Relaxed structures: Cmme Pb2OClF(001) on Fm-3m PbS(100)

2 cells of Pb2OClF(001) on 4 of PbS(100), with [100] along [001]; the film is strained by +3.8% and −4.6% in the plane and +0.7% along its normal. The learned potential PET-MAD placed the film on the substrate, for up to three pairs of terminations. DFT then relaxed up to 6 Å on each side of the interface, with the rest of the substrate held and the rest of the film rigid, and the same atoms of each slab alone.

The interface (16 Cl, 16 F, 16 O, 64 Pb and 32 S atoms), relaxed in r2SCAN+rVV10:
144
Lattice="4.2033 4.2033 0 -8.4066 8.4066 0 0 0 60.48" pbc="T T F"
S 0.006 0.008 7.422
Pb -2.097 2.104 7.376
S -4.197 4.211 7.422
S 0.006 4.211 7.422
Pb -6.301 6.307 7.376
Pb -2.097 6.307 7.376
S -4.197 8.414 7.422
Pb -6.3 10.511 7.376
S -2.096 2.099 10.153
Pb -4.201 4.201 10.197
Pb 0.003 4.201 10.197
S -6.3 6.302 10.153
S -2.096 6.302 10.153
Pb -8.404 8.404 10.197
Pb -4.201 8.404 10.197
S -6.3 10.505 10.153
S 0 0 13.306
Pb -2.102 2.102 13.306
Pb 2.102 2.102 13.306
S -4.203 4.203 13.306
S 0 4.203 13.306
Pb -6.305 6.305 13.306
Pb -2.102 6.305 13.306
S -4.203 8.407 13.306
Pb 0 0 16.278
S -2.102 2.102 16.278
S 2.102 2.102 16.278
Pb -4.203 4.203 16.278
Pb 0 4.203 16.278
S -6.305 6.305 16.278
S -2.102 6.305 16.278
Pb -4.203 8.407 16.278
S 0 0 19.25
Pb -2.102 2.102 19.25
Pb 2.102 2.102 19.25
S -4.203 4.203 19.25
S 0 4.203 19.25
Pb -6.305 6.305 19.25
Pb -2.102 6.305 19.25
S -4.203 8.407 19.25
Pb 0 0 22.223
S -2.102 2.102 22.223
S 2.102 2.102 22.223
Pb -4.203 4.203 22.223
Pb 0 4.203 22.223
S -6.305 6.305 22.223
S -2.102 6.305 22.223
Pb -4.203 8.407 22.223
S -4.196 4.229 25.16
Pb 2.095 6.307 25.244
S -4.219 12.591 25.162
Pb -2.1 6.348 25.279
Pb -6.319 10.468 25.278
Pb -2.107 10.51 25.345
S -0.001 4.209 25.352
S -4.207 8.41 25.388
S -2.087 2.121 28.045
Pb -4.136 4.202 28.05
Pb 4.112 4.206 28.05
Pb -0.027 4.179 28.096
S 2.009 2.034 28.248
Pb -4.219 8.399 28.245
S -6.296 6.317 28.26
S -2.026 6.385 28.254
F 3.458 4.046 30.429
F -3.509 4.399 30.431
Pb 1.462 3.135 31.571
Pb -1.508 5.322 31.566
Pb -7.44 7.599 31.74
Cl -4.228 8.431 31.665
Pb -1.016 9.267 31.734
Cl 2.076 6.324 31.845
O 1.103 1.157 32.884
O -1.153 7.299 32.878
O -3.271 5.274 32.981
O -5.185 11.59 32.986
Cl -0.024 4.226 34.038
Pb -0.824 0.987 34.185
Pb 0.775 7.471 34.181
Cl -6.33 6.33 34.343
Pb -3.041 7.167 34.253
Pb -5.413 9.694 34.257
F 1.027 1.077 35.837
F 3.13 3.178 35.838
F -3.175 5.28 35.838
F -1.075 7.382 35.837
Cl -2.126 2.127 37.436
Pb 1.197 2.997 37.442
Pb -1.246 5.46 37.444
Pb -7.551 7.561 37.444
Cl -4.228 8.432 37.436
Pb -0.905 9.301 37.442
O 1.026 1.077 38.727
O 3.129 3.178 38.724
O -3.176 5.28 38.724
O -1.076 7.382 38.727
Pb -3.349 3.356 40.005
Cl -0.027 4.227 40.015
Pb 3.298 5.099 40.007
Pb -3.007 7.201 40.007
Pb -5.45 9.661 40.005
Cl -2.129 10.532 40.015
F 1.027 1.077 41.612
F 3.13 3.178 41.613
F -3.175 5.28 41.613
F -1.075 7.382 41.612
Cl -2.126 2.127 43.212
Pb 1.197 2.997 43.217
Pb -1.246 5.46 43.22
Pb -7.551 7.561 43.22
Cl -4.228 8.432 43.212
Pb -0.905 9.301 43.217
O 1.026 1.077 44.502
O 3.129 3.178 44.499
O -3.176 5.28 44.499
O -1.076 7.382 44.502
Pb -3.349 3.356 45.781
Cl -0.027 4.227 45.79
Pb 3.298 5.099 45.782
Pb -3.007 7.201 45.782
Pb -5.45 9.661 45.781
Cl -2.129 10.532 45.79
F 1.027 1.077 47.387
F 3.13 3.178 47.388
F -3.175 5.28 47.388
F -1.075 7.382 47.387
Cl -2.126 2.125 49.031
Pb 1.233 3.042 49.01
Pb -5.072 5.144 49.01
Pb -1.282 5.41 49.012
Cl -4.227 8.43 49.031
Pb -3.384 11.715 49.012
O 1.028 1.076 50.234
O -1.074 7.381 50.234
O 3.127 3.174 50.383
O -3.178 5.276 50.383
Cl -0.027 4.232 51.483
Cl -6.332 6.334 51.483
Pb -0.798 0.979 51.583
Pb -2.9 7.284 51.583
Pb 0.747 7.468 51.586
Pb -5.558 9.569 51.586
F 1.026 1.072 52.988
F -1.075 7.377 52.988

The strained slab of Cmme Pb2OClF(001) alone (16 Cl, 16 F, 16 O and 32 Pb atoms), relaxed in r2SCAN+rVV10:
80
Lattice="4.2033 4.2033 0 -8.4066 8.4066 0 0 0 35.84" pbc="T T F"
F 3.126 3.182 6.575
F -3.179 5.285 6.575
Pb 1.305 3.086 7.964
Pb -5 5.188 7.964
Pb -1.359 5.379 7.964
Pb -3.461 11.684 7.964
Cl -2.129 2.132 8.067
Cl -4.231 8.437 8.067
O 1.025 1.08 9.172
O -1.076 7.385 9.173
O 3.125 3.182 9.311
O -3.179 5.284 9.311
Pb -0.869 0.944 10.531
Cl -0.026 4.233 10.496
Cl -6.331 6.335 10.496
Pb -2.97 7.249 10.531
Pb 0.817 7.521 10.531
Pb -5.488 9.622 10.531
F 1.026 1.083 12.146
F 3.129 3.184 12.147
F -3.176 5.285 12.147
F -1.075 7.388 12.146
Cl -2.127 2.133 13.746
Cl -4.229 8.438 13.746
Pb 1.196 3.002 13.751
Pb -1.246 5.465 13.754
Pb -7.551 7.567 13.754
Pb -0.905 9.307 13.751
O 1.025 1.082 15.036
O 3.128 3.184 15.033
O -3.177 5.285 15.033
O -1.076 7.387 15.036
Pb -3.349 3.362 16.315
Cl -0.028 4.233 16.324
Pb 3.297 5.105 16.316
Cl -6.333 6.334 16.324
Pb -3.008 7.207 16.316
Pb -5.451 9.667 16.315
F 1.026 1.083 17.921
F 3.129 3.184 17.922
F -3.176 5.285 17.922
F -1.075 7.388 17.921
Cl -2.127 2.133 19.521
Pb 1.196 3.002 19.526
Pb -1.246 5.465 19.529
Pb -7.551 7.567 19.529
Cl -4.229 8.438 19.521
Pb -0.905 9.307 19.526
O 1.025 1.082 20.811
O 3.128 3.184 20.808
O -3.177 5.285 20.808
O -1.076 7.387 20.811
Pb -3.349 3.362 22.09
Cl -0.028 4.233 22.099
Pb 3.297 5.105 22.091
Cl -6.333 6.334 22.099
Pb -3.008 7.207 22.091
Pb -5.451 9.667 22.09
F 1.026 1.083 23.697
F 3.129 3.184 23.698
F -3.176 5.285 23.698
F -1.075 7.388 23.697
Cl -2.126 2.131 25.34
Pb 1.232 3.048 25.32
Pb -5.073 5.149 25.32
Pb -1.283 5.415 25.321
Cl -4.228 8.436 25.34
Pb -3.385 11.72 25.321
O 1.027 1.081 26.543
O -1.075 7.386 26.543
O 3.126 3.18 26.692
O -3.178 5.281 26.692
Cl -0.028 4.238 27.792
Cl -6.333 6.34 27.792
Pb -0.799 0.985 27.892
Pb -2.901 7.29 27.892
Pb 0.746 7.473 27.896
Pb -5.558 9.575 27.896
F 1.026 1.078 29.297
F -1.076 7.383 29.297
